Relaxed structures: amorphous Al0.5Sc0.5O1.29N0.14 on 4H-SiC

The learned potential PET-MAD made the insulator by melting and quenching. DFT then relaxed each cell, the stacks only partly.

A periodic stack with two interfaces, and hydrogen caps where the channel is cut (Al23C120H24N8O69Sc23Si120), relaxed in r2SCAN:
387
Lattice="9.2284 5.328 0 -9.2284 5.328 0 0 0 45.6063" pbc="T T T"
Si -9.193 5.335 0.002
Si -6.174 5.333 0.014
Si -0.035 5.38 0.042
Si -4.592 7.996 -0.002
Si -3.053 5.362 0.057
Si -1.521 8.029 0.09
C -3.014 1.81 0.595
C 0.029 1.783 0.606
C 3.097 1.791 0.626
C -4.604 4.466 0.595
C 1.538 4.467 0.555
C 4.629 4.459 0.585
C 7.717 4.47 0.637
C 0.021 7.134 0.642
C 3.103 7.131 0.582
C 1.549 9.743 0.603
C -1.535 4.464 0.652
C -3.064 7.136 0.662
Si -3.06 1.782 2.489
Si 0.003 1.774 2.498
Si 3.078 1.778 2.515
Si -4.613 4.442 2.504
Si -1.54 4.44 2.522
Si 1.536 4.444 2.496
Si 4.616 4.444 2.499
Si 7.697 4.448 2.522
Si -3.076 7.109 2.536
Si 0.009 7.11 2.518
Si 3.077 7.111 2.486
Si 1.54 9.755 2.496
C -1.538 0.888 3.142
C 1.538 0.888 3.142
C -6.152 3.552 3.142
C -3.076 3.552 3.142
C 0 3.552 3.142
C 3.076 3.552 3.142
C 6.152 3.552 3.142
C -4.614 6.216 3.142
C -1.538 6.216 3.142
C 1.538 6.216 3.142
C 4.614 6.216 3.142
C 0 8.88 3.142
Si -1.538 0.888 5.036
Si 1.538 0.888 5.036
Si -6.152 3.552 5.036
Si -3.076 3.552 5.036
Si 0 3.552 5.036
Si 3.076 3.552 5.036
Si 6.152 3.552 5.036
Si -4.614 6.216 5.036
Si -1.538 6.216 5.036
Si 1.538 6.216 5.036
Si 4.614 6.216 5.036
Si 0 8.88 5.036
C -3.076 1.776 5.666
C 0 1.776 5.666
C 3.076 1.776 5.666
C -7.69 4.44 5.666
C -4.614 4.44 5.666
C -1.538 4.44 5.666
C 1.538 4.44 5.666
C 4.614 4.44 5.666
C 7.69 4.44 5.666
C -3.076 7.104 5.666
C 0 7.104 5.666
C 3.076 7.104 5.666
Si -3.076 1.776 7.554
Si 0 1.776 7.554
Si 3.076 1.776 7.554
Si -7.69 4.44 7.554
Si -4.614 4.44 7.554
Si -1.538 4.44 7.554
Si 1.538 4.44 7.554
Si 4.614 4.44 7.554
Si 7.69 4.44 7.554
Si -3.076 7.104 7.554
Si 0 7.104 7.554
Si 3.076 7.104 7.554
C 0 0 8.178
C -4.614 2.664 8.178
C -1.538 2.664 8.178
C 1.538 2.664 8.178
C 4.614 2.664 8.178
C -6.152 5.328 8.178
C -3.076 5.328 8.178
C 0 5.328 8.178
C 3.076 5.328 8.178
C 6.152 5.328 8.178
C -1.538 7.992 8.178
C 1.538 7.992 8.178
Si 0 0 10.071
Si -4.614 2.664 10.071
Si -1.538 2.664 10.071
Si 1.538 2.664 10.071
Si 4.614 2.664 10.071
Si -6.152 5.328 10.071
Si -3.076 5.328 10.071
Si 0 5.328 10.071
Si 3.076 5.328 10.071
Si 6.152 5.328 10.071
Si -1.538 7.992 10.071
Si 1.538 7.992 10.071
C -3.076 1.776 10.702
C 0 1.776 10.702
C 3.076 1.776 10.702
C -7.69 4.44 10.702
C -4.614 4.44 10.702
C -1.538 4.44 10.702
C 1.538 4.44 10.702
C 4.614 4.44 10.702
C 7.69 4.44 10.702
C -3.076 7.104 10.702
C 0 7.104 10.702
C 3.076 7.104 10.702
H -3.076 1.776 11.772
H 0 1.776 11.772
H 3.076 1.776 11.772
H -7.69 4.44 11.772
H -4.614 4.44 11.772
H -1.538 4.44 11.772
H 1.538 4.44 11.772
H 4.614 4.44 11.772
H 7.69 4.44 11.772
H -3.076 7.104 11.772
H 0 7.104 11.772
H 3.076 7.104 11.772
H -3.076 1.776 15.632
H 0 1.776 15.632
H 3.076 1.776 15.632
H -7.69 4.44 15.632
H -4.614 4.44 15.632
H -1.538 4.44 15.632
H 1.538 4.44 15.632
H 4.614 4.44 15.632
H 7.69 4.44 15.632
H -3.076 7.104 15.632
H 0 7.104 15.632
H 3.076 7.104 15.632
C -3.076 1.776 16.702
C 0 1.776 16.702
C 3.076 1.776 16.702
C -7.69 4.44 16.702
C -4.614 4.44 16.702
C -1.538 4.44 16.702
C 1.538 4.44 16.702
C 4.614 4.44 16.702
C 7.69 4.44 16.702
C -3.076 7.104 16.702
C 0 7.104 16.702
C 3.076 7.104 16.702
Si 0 0 17.333
Si -4.614 2.664 17.333
Si -1.538 2.664 17.333
Si 1.538 2.664 17.333
Si 4.614 2.664 17.333
Si -6.152 5.328 17.333
Si -3.076 5.328 17.333
Si 0 5.328 17.333
Si 3.076 5.328 17.333
Si 6.152 5.328 17.333
Si -1.538 7.992 17.333
Si 1.538 7.992 17.333
C 0 0 19.227
C -4.614 2.664 19.227
C -1.538 2.664 19.227
C 1.538 2.664 19.227
C 4.614 2.664 19.227
C -6.152 5.328 19.227
C -3.076 5.328 19.227
C 0 5.328 19.227
C 3.076 5.328 19.227
C 6.152 5.328 19.227
C -1.538 7.992 19.227
C 1.538 7.992 19.227
Si -3.076 1.776 19.85
Si 0 1.776 19.85
Si 3.076 1.776 19.85
Si -7.69 4.44 19.85
Si -4.614 4.44 19.85
Si -1.538 4.44 19.85
Si 1.538 4.44 19.85
Si 4.614 4.44 19.85
Si 7.69 4.44 19.85
Si -3.076 7.104 19.85
Si 0 7.104 19.85
Si 3.076 7.104 19.85
C -3.076 1.776 21.738
C 0 1.776 21.738
C 3.076 1.776 21.738
C -7.69 4.44 21.738
C -4.614 4.44 21.738
C -1.538 4.44 21.738
C 1.538 4.44 21.738
C 4.614 4.44 21.738
C 7.69 4.44 21.738
C -3.076 7.104 21.738
C 0 7.104 21.738
C 3.076 7.104 21.738
Si -1.538 0.888 22.368
Si 1.538 0.888 22.368
Si -6.152 3.552 22.368
Si -3.076 3.552 22.368
Si 0 3.552 22.368
Si 3.076 3.552 22.368
Si 6.152 3.552 22.368
Si -4.614 6.216 22.368
Si -1.538 6.216 22.368
Si 1.538 6.216 22.368
Si 4.614 6.216 22.368
Si 0 8.88 22.368
C -1.538 0.888 24.262
C 1.538 0.888 24.262
C -6.152 3.552 24.262
C -3.076 3.552 24.262
C 0 3.552 24.262
C 3.076 3.552 24.262
C 6.152 3.552 24.262
C -4.614 6.216 24.262
C -1.538 6.216 24.262
C 1.538 6.216 24.262
C 4.614 6.216 24.262
C 0 8.88 24.262
Si 0 1.767 24.883
Si 3.068 1.774 24.894
Si -4.621 4.434 24.893
Si -1.537 4.435 24.91
Si 1.539 4.436 24.884
Si 4.611 4.435 24.893
Si 7.686 4.44 24.918
Si -3.083 7.101 24.899
Si 0.002 7.102 24.901
Si 3.07 7.097 24.891
Si 6.148 7.093 24.902
Si 1.537 9.765 24.884
C -0.019 1.74 26.755
C 3.034 1.761 26.779
C -4.641 4.407 26.8
C -1.545 4.41 26.84
C 1.527 4.424 26.762
C 4.591 4.415 26.776
C -3.107 7.087 26.79
C -0.004 7.093 26.791
C 3.052 7.072 26.783
C 6.128 7.065 26.814
C 1.535 9.75 26.76
C -1.554 9.753 26.856
Si -1.544 2.6 27.402
Si 4.556 2.648 27.441
Si 1.479 2.661 27.417
Si -6.182 5.324 27.384
Si -3.103 5.305 27.404
Si 0.013 5.315 27.413
Si 3.058 5.295 27.381
Si 4.579 7.94 27.39
Si -1.555 7.952 27.405
Si 0.023 10.625 27.407
Si 6.096 5.275 27.476
Si 1.539 7.999 27.457
O -1.476 2.349 29.038
O -3.236 5.316 29.043
O -1.56 7.823 29.046
N 1.361 2.712 29.142
N 4.418 2.692 29.15
O 5.891 5.232 29.128
O -8.987 5.345 29.066
O 3.038 5.298 29.081
O -6.207 5.396 29.079
O 0.191 5.35 29.052
O 4.517 7.857 29.07
N 1.637 8.099 29.166
Al 0.02 1.618 29.954
Al 2.867 1.903 29.957
Al 1.459 4.474 30.144
Al 2.987 7.025 30.128
Sc -4.627 4.304 30.22
Sc -3.163 7.099 30.168
Sc 0.019 7.096 30.235
Al 1.522 9.723 30.237
Al 4.507 4.35 30.255
Sc 6.356 6.895 30.396
O 1.666 6.161 31.047
O 2.904 3.478 31.104
O -7.517 6.182 31.089
O 4.437 6.161 31.115
O -1.129 1.081 31.216
O 5.6 3.373 31.448
O -4.528 5.937 31.43
O -1.616 6.439 31.409
O -3.366 3.291 31.459
N 2.956 8.841 31.486
O 0.27 8.96 31.544
O 0.46 3.983 31.567
Al 1.717 2.978 32.508
Sc 4.385 7.629 32.712
Sc -2.766 5.015 32.778
Sc -0.251 0.25 32.885
Sc -5.973 5.317 32.862
Sc -1.484 7.904 32.896
Al -4.369 8.049 32.936
Al 1.53 8.29 32.851
Al 0.323 5.194 32.978
O 0.478 1.998 33.329
O 3.218 2.053 33.31
O 0.284 6.988 33.254
O 7.428 4.436 33.575
O -3.104 6.955 33.556
O -4.391 4.204 33.838
O 1.65 4.323 33.809
O -1.141 4.512 33.779
O -7.75 4.641 33.766
O 5.732 6.828 33.981
O 2.76 7.623 34.025
O 4.723 4.06 34.061
Al 6.06 5.134 34.474
Sc -0.266 2.756 35.05
Sc 2.975 3.52 35.041
O -0.607 0.751 35.35
Sc -3.756 2.85 35.465
Al 2.431 7.757 35.787
Sc -8.02 5.546 35.877
N 1.601 2.237 36.065
O 5.978 5.254 36.214
O -2.027 2.721 36.305
O 3.987 7.164 36.448
O 0.867 7.336 36.401
O -6.565 4.088 36.552
O 3.332 4.465 36.739
Al 4.528 5.661 37.293
Sc 7.488 6.151 37.263
O -0.283 9.828 37.611
Al 0.108 8.098 37.753
Sc 2.042 3.353 37.854
Al -6.252 3.873 38.326
O 5.721 6.113 38.553
O -0.346 1.525 38.733
O 0.663 4.461 38.804
O -0.819 7.082 38.91
O 1.489 8.368 38.936
O -6.631 5.51 38.964
O -4.777 3.338 39.065
O 3.199 5.925 39.187
N 3.169 3.004 39.417
Sc -8.596 5.193 39.393
Sc 1.182 6.234 39.614
Sc -0.491 3.154 39.82
O -3.848 6.136 39.767
O -1.91 4.566 39.943
Al -5.571 6.691 39.858
Al -2.052 6.351 39.959
Al 4.745 6.69 39.997
Al -3.634 4.15 40.154
Al 3.13 4.507 40.391
O -3.244 2.372 40.891
O 4.697 4.94 41.134
O 0.563 10.112 41.345
O 0.335 2.414 41.481
N 1.608 5.259 41.462
O -6.114 6.567 41.56
O -1.574 6.848 41.613
O 3.572 7.279 41.619
O -4.247 4.483 41.797
Al -4.281 2.806 42.297
Sc 1.361 0.971 42.542
Al 2.343 6.546 42.667
Sc -0.011 8.9 42.834
Sc 0.384 3.807 42.864
Sc -4.767 6.044 42.879
Sc 4.795 4.483 43.022
Al -1.592 6.376 43.265
N 1.467 7.836 43.723
O 1.591 2.632 43.937
O -1.201 2.942 43.925
O 3.155 5.403 43.907
O -4.559 7.956 43.927
O -4.434 2.685 43.984
O 6.226 5.313 43.965
O -6.259 5.433 43.979
O -0.216 5.49 43.973
O -2.981 5.57 44.001
O -1.503 7.98 44.028
O 0.106 10.568 43.957
Si 1.558 7.97 45.45
Si -1.467 2.72 45.503
Si -4.553 2.678 45.578
Si 1.565 2.658 45.596
Si 3.098 5.372 45.588
Si 6.205 5.371 45.592

A periodic stack with two interfaces, and hydrogen caps where the channel is cut (Al23C120H24N8O69Sc23Si120), relaxed in r2SCAN:
387
Lattice="9.2284 5.328 0 -9.2284 5.328 0 0 0 44.751" pbc="T T T"
Si -0.01 0.009 0.048
Si 1.552 2.65 -0.001
Si -6.145 5.272 0.009
Si -1.569 2.661 0.083
Si -1.553 7.933 0.069
C -0.013 1.78 0.641
C -4.599 4.391 0.618
C -1.521 4.445 0.615
C 1.545 4.431 0.603
C 4.576 4.43 0.599
C 6.143 7.048 0.609
C -6.153 7.067 0.601
C -3.093 7.057 0.621
C 0.017 7.095 0.621
C 3.085 7.096 0.595
C -1.554 9.74 0.598
C 1.527 9.764 0.627
Si 0 1.776 2.528
Si -4.609 4.43 2.511
Si -1.533 4.449 2.514
Si 1.543 4.44 2.504
Si 4.603 4.44 2.494
Si 7.683 4.437 2.51
Si -6.15 7.098 2.497
Si -3.082 7.09 2.508
Si 0.006 7.101 2.511
Si 3.08 7.102 2.498
Si 6.145 7.087 2.511
Si 1.537 9.766 2.516
C -1.538 0.888 3.142
C 1.538 0.888 3.142
C -6.152 3.552 3.142
C -3.076 3.552 3.142
C 0 3.552 3.142
C 3.076 3.552 3.142
C 6.152 3.552 3.142
C -4.614 6.216 3.142
C -1.538 6.216 3.142
C 1.538 6.216 3.142
C 4.614 6.216 3.142
C 0 8.88 3.142
Si -1.538 0.888 5.036
Si 1.538 0.888 5.036
Si -6.152 3.552 5.036
Si -3.076 3.552 5.036
Si 0 3.552 5.036
Si 3.076 3.552 5.036
Si 6.152 3.552 5.036
Si -4.614 6.216 5.036
Si -1.538 6.216 5.036
Si 1.538 6.216 5.036
Si 4.614 6.216 5.036
Si 0 8.88 5.036
C -3.076 1.776 5.666
C 0 1.776 5.666
C 3.076 1.776 5.666
C -7.69 4.44 5.666
C -4.614 4.44 5.666
C -1.538 4.44 5.666
C 1.538 4.44 5.666
C 4.614 4.44 5.666
C 7.69 4.44 5.666
C -3.076 7.104 5.666
C 0 7.104 5.666
C 3.076 7.104 5.666
Si -3.076 1.776 7.554
Si 0 1.776 7.554
Si 3.076 1.776 7.554
Si -7.69 4.44 7.554
Si -4.614 4.44 7.554
Si -1.538 4.44 7.554
Si 1.538 4.44 7.554
Si 4.614 4.44 7.554
Si 7.69 4.44 7.554
Si -3.076 7.104 7.554
Si 0 7.104 7.554
Si 3.076 7.104 7.554
C 0 0 8.178
C -4.614 2.664 8.178
C -1.538 2.664 8.178
C 1.538 2.664 8.178
C 4.614 2.664 8.178
C -6.152 5.328 8.178
C -3.076 5.328 8.178
C 0 5.328 8.178
C 3.076 5.328 8.178
C 6.152 5.328 8.178
C -1.538 7.992 8.178
C 1.538 7.992 8.178
Si 0 0 10.071
Si -4.614 2.664 10.071
Si -1.538 2.664 10.071
Si 1.538 2.664 10.071
Si 4.614 2.664 10.071
Si -6.152 5.328 10.071
Si -3.076 5.328 10.071
Si 0 5.328 10.071
Si 3.076 5.328 10.071
Si 6.152 5.328 10.071
Si -1.538 7.992 10.071
Si 1.538 7.992 10.071
C -3.076 1.776 10.702
C 0 1.776 10.702
C 3.076 1.776 10.702
C -7.69 4.44 10.702
C -4.614 4.44 10.702
C -1.538 4.44 10.702
C 1.538 4.44 10.702
C 4.614 4.44 10.702
C 7.69 4.44 10.702
C -3.076 7.104 10.702
C 0 7.104 10.702
C 3.076 7.104 10.702
H -3.076 1.776 11.772
H 0 1.776 11.772
H 3.076 1.776 11.772
H -7.69 4.44 11.772
H -4.614 4.44 11.772
H -1.538 4.44 11.772
H 1.538 4.44 11.772
H 4.614 4.44 11.772
H 7.69 4.44 11.772
H -3.076 7.104 11.772
H 0 7.104 11.772
H 3.076 7.104 11.772
H -3.076 1.776 15.632
H 0 1.776 15.632
H 3.076 1.776 15.632
H -7.69 4.44 15.632
H -4.614 4.44 15.632
H -1.538 4.44 15.632
H 1.538 4.44 15.632
H 4.614 4.44 15.632
H 7.69 4.44 15.632
H -3.076 7.104 15.632
H 0 7.104 15.632
H 3.076 7.104 15.632
C -3.076 1.776 16.702
C 0 1.776 16.702
C 3.076 1.776 16.702
C -7.69 4.44 16.702
C -4.614 4.44 16.702
C -1.538 4.44 16.702
C 1.538 4.44 16.702
C 4.614 4.44 16.702
C 7.69 4.44 16.702
C -3.076 7.104 16.702
C 0 7.104 16.702
C 3.076 7.104 16.702
Si 0 0 17.333
Si -4.614 2.664 17.333
Si -1.538 2.664 17.333
Si 1.538 2.664 17.333
Si 4.614 2.664 17.333
Si -6.152 5.328 17.333
Si -3.076 5.328 17.333
Si 0 5.328 17.333
Si 3.076 5.328 17.333
Si 6.152 5.328 17.333
Si -1.538 7.992 17.333
Si 1.538 7.992 17.333
C 0 0 19.227
C -4.614 2.664 19.227
C -1.538 2.664 19.227
C 1.538 2.664 19.227
C 4.614 2.664 19.227
C -6.152 5.328 19.227
C -3.076 5.328 19.227
C 0 5.328 19.227
C 3.076 5.328 19.227
C 6.152 5.328 19.227
C -1.538 7.992 19.227
C 1.538 7.992 19.227
Si -3.076 1.776 19.85
Si 0 1.776 19.85
Si 3.076 1.776 19.85
Si -7.69 4.44 19.85
Si -4.614 4.44 19.85
Si -1.538 4.44 19.85
Si 1.538 4.44 19.85
Si 4.614 4.44 19.85
Si 7.69 4.44 19.85
Si -3.076 7.104 19.85
Si 0 7.104 19.85
Si 3.076 7.104 19.85
C -3.076 1.776 21.738
C 0 1.776 21.738
C 3.076 1.776 21.738
C -7.69 4.44 21.738
C -4.614 4.44 21.738
C -1.538 4.44 21.738
C 1.538 4.44 21.738
C 4.614 4.44 21.738
C 7.69 4.44 21.738
C -3.076 7.104 21.738
C 0 7.104 21.738
C 3.076 7.104 21.738
Si -1.538 0.888 22.369
Si 1.538 0.888 22.369
Si -6.152 3.552 22.369
Si -3.076 3.552 22.369
Si 0 3.552 22.369
Si 3.076 3.552 22.369
Si 6.152 3.552 22.369
Si -4.614 6.216 22.369
Si -1.538 6.216 22.369
Si 1.538 6.216 22.369
Si 4.614 6.216 22.369
Si 0 8.88 22.369
C -1.538 0.888 24.262
C 1.538 0.888 24.262
C -6.152 3.552 24.262
C -3.076 3.552 24.262
C 0 3.552 24.262
C 3.076 3.552 24.262
C 6.152 3.552 24.262
C -4.614 6.216 24.262
C -1.538 6.216 24.262
C 1.538 6.216 24.262
C 4.614 6.216 24.262
C 0 8.88 24.262
Si -3.075 1.781 24.913
Si -0.003 1.782 24.9
Si -7.693 4.445 24.896
Si -4.614 4.435 24.912
Si -1.541 4.438 24.88
Si 1.542 4.441 24.892
Si 4.619 4.434 24.901
Si 7.686 4.45 24.905
Si -6.146 7.104 24.896
Si -3.072 7.104 24.89
Si -0.002 7.107 24.898
Si 3.077 7.111 24.888
C -3.074 1.796 26.835
C -0.006 1.813 26.796
C 3.091 1.785 26.772
C -4.612 4.432 26.803
C -1.538 4.446 26.752
C 4.625 4.433 26.815
C -7.709 4.463 26.791
C 1.548 4.458 26.789
C 7.683 4.482 26.813
C -3.054 7.115 26.755
C 0 7.12 26.81
C 3.079 7.12 26.767
Si -0.015 5.324 27.349
Si -0.002 0.056 27.414
Si -1.537 2.709 27.436
Si 1.562 2.676 27.419
Si -6.153 5.335 27.42
Si -3.059 5.34 27.428
Si 3.092 5.345 27.377
Si 6.133 5.355 27.445
Si -4.585 7.961 27.41
Si -1.548 8.023 27.421
Si 1.55 8.015 27.388
Si 4.602 7.987 27.472
O 1.584 2.631 29.026
O -0.093 5.23 29.014
O 3.148 5.439 29.019
O -0.005 0.16 29.096
O -1.558 2.848 29.124
N -6.123 5.331 29.131
N -3.014 5.351 29.117
O 6.021 5.432 29.135
O -4.431 7.783 29.058
O 4.488 7.798 29.134
O 1.577 8.051 29.056
O -1.536 8.213 29.054
Al -4.553 6.066 29.816
Al -1.573 4.577 29.859
Sc 1.495 5.872 30.177
Al 4.49 6.103 30.201
Sc 1.673 1.191 30.327
Sc -6.1 3.606 30.316
Sc -0.012 9.015 30.259
Sc -1.603 1.128 30.448
Sc -3.093 8.803 30.424
O 0.227 7.204 31.12
O 4.555 4.521 31.21
O 7.673 4.575 31.183
O 3.04 6.851 31.198
O -4.555 4.946 31.344
O -5.745 7.154 31.307
O -7.652 4.554 31.394
O -0.034 1.871 31.46
O 1.792 4.396 31.473
O 5.779 6.903 31.512
O -1.172 4.756 31.631
O -2.809 7.183 31.761
Al 3.258 3.511 32.085
Al -4.377 6.625 32.44
Sc 0.262 3.527 32.512
Sc -0.88 6.756 32.508
Sc -4.143 3.725 32.861
Al 2.644 6.699 32.97
Al 5.583 6.19 33.14
O 3.252 8.411 33.179
O 4.516 2.837 33.307
O 2.053 3.059 33.531
Sc 1.657 9.671 33.503
O 3.927 5.695 33.688
O 1.049 6.406 33.709
O -0.075 8.71 33.714
O -4.243 5.513 33.845
O -3.214 2.379 34.038
O 6.376 4.889 34.025
O 0.885 0.61 34.508
O -0.346 3.161 34.57
Sc 4.706 4.009 34.713
Sc 8.259 4.921 34.767
Al 1.198 2.323 34.858
Sc 0.547 7.503 35.485
Sc -2.047 2.915 35.553
Al -4.027 5.894 35.552
O 1.954 8.857 35.651
O -3.729 7.651 35.817
O -2.571 4.94 35.92
O -1.598 1.025 36.059
O -1.076 8.763 36.135
O 1.966 2.851 36.485
O -5.515 5.613 36.45
O 0.232 5.779 36.574
Al -2.596 8.461 36.884
Al -6.806 4.075 37.266
Al 1.284 4.523 37.344
O 5.645 4.628 37.311
Al -6.269 6.915 37.371
Al 6.728 6.15 37.517
Sc -1.543 5.305 37.575
N -2.784 2.574 37.998
O -7.346 5.662 38.111
O 1.214 8.041 38.121
O -0.173 3.892 38.178
N 2.731 5.294 38.172
O -2.128 7.447 38.251
O 3.593 8.474 38.322
O 4.17 2.497 38.449
Al 4.24 4.368 38.557
O -3.453 5.251 38.556
O 7.754 5.591 38.829
Al -4.023 3.611 38.911
Al 2.539 7.017 38.872
Al -3.615 6.861 39.203
Sc -1.127 2.582 39.364
Sc -0.345 8.249 39.377
Al -7.627 5.738 39.863
O 5.049 4.907 40.077
Al 6.781 5.356 40.242
O 0.49 1.685 40.312
O 1.044 9.521 40.518
O -6.048 5.683 40.578
O -4.262 3.609 40.725
O 2.857 6.942 40.726
N 0.071 6.917 40.784
O -1.534 3.913 40.887
N -3.114 6.986 40.904
O -1.752 9.303 40.992
O -2.592 1.547 41.059
Sc -6.214 3.724 41.555
Sc -1.462 5.838 41.639
Sc 4.524 6.08 41.827
Al -2.925 3.184 41.91
Sc -4.716 6.254 42.005
Al 1.455 6.432 42.047
Al -3.018 8.476 42.107
Sc -0.048 8.941 42.142
Sc -0.046 1.956 42.213
O -3.075 5.096 43.044
O 5.965 5.075 43.027
O 2.935 5.514 43.004
O 4.77 7.852 43.02
N -4.541 7.971 43.01
N 1.597 8.041 42.99
O -0.046 0.094 43.131
O 1.465 2.637 43.13
O -6.036 5.08 43.135
O 0.138 5.457 43.065
O -1.59 7.895 43.146
O -1.656 2.707 43.194
Si -3.075 5.273 44.725
Si 0.032 5.328 44.72
Si 3.048 5.328 44.693
Si 6.112 5.255 44.686
Si 4.633 7.947 44.72
Si -4.633 7.978 44.682
Si 1.56 8.001 44.705
